Relaxed point defects in Mg2Ge (Fm-3m)

Each is one defect in a periodic cell, named by the atoms that it adds and removes. Nearby atoms may have rearranged, and its site needn't be the most stable one. Unless it was free, the lattice is the bulk crystal's, which may come from another functional.

One interstitial H atom (Ge16HMg32), relaxed in r2SCAN with the lattice free:
49
Lattice="6.386 -6.386 -6.3379 6.386 6.386 6.3379 6.386 -6.386 6.338" pbc="T T T"
Ge 6.402 -6.375 -6.239
Mg 11.13 -11.104 -1.608
Mg 7.987 -7.96 -1.6
Mg 4.816 -4.789 -1.6
Mg 7.987 -4.789 -1.6
Mg 1.673 -1.646 -1.608
Mg 11.13 -1.646 -1.608
Ge 9.571 -9.545 -0.011
Ge 6.402 -6.375 -0.013
Ge 3.232 -3.205 -0.011
Ge 9.571 -3.205 -0.011
Mg 11.132 -11.105 1.58
Mg 7.987 -7.961 1.575
Mg 11.188 -7.961 1.577
Mg 4.816 -4.789 1.575
Mg 7.987 -4.789 1.575
Mg 11.188 -4.789 1.577
Mg 1.672 -1.645 1.58
Mg 4.816 -1.589 1.577
Mg 7.987 -1.589 1.577
Mg 11.132 -1.645 1.58
Ge 12.788 -9.574 3.142
Ge 12.788 -3.175 3.141
Ge 3.202 0.011 3.141
Ge 9.601 0.011 3.141
Ge 9.586 -6.375 3.178
Ge 6.402 -3.19 3.178
Mg 11.202 -7.974 4.746
Mg 14.373 -7.974 4.746
Mg 11.202 -4.776 4.745
Mg 14.373 -4.776 4.745
Mg 8.059 -4.718 4.73
Mg 4.802 -1.575 4.746
Mg 8.001 -1.575 4.746
Mg 11.202 -1.574 4.738
Mg 4.802 1.596 4.746
Mg 8.001 1.596 4.746
H 6.402 -6.372 4.794
Ge 12.788 -6.375 6.331
Ge 9.618 -3.159 6.327
Ge 6.402 0.011 6.331
Mg 11.202 -4.775 7.915
Mg 14.373 -4.775 7.915
Mg 8.057 -4.719 7.918
Mg 8.001 -1.575 7.915
Mg 11.202 -1.575 7.913
Mg 8.002 1.597 7.915
Ge 12.788 -3.174 9.516
Ge 9.603 0.011 9.516
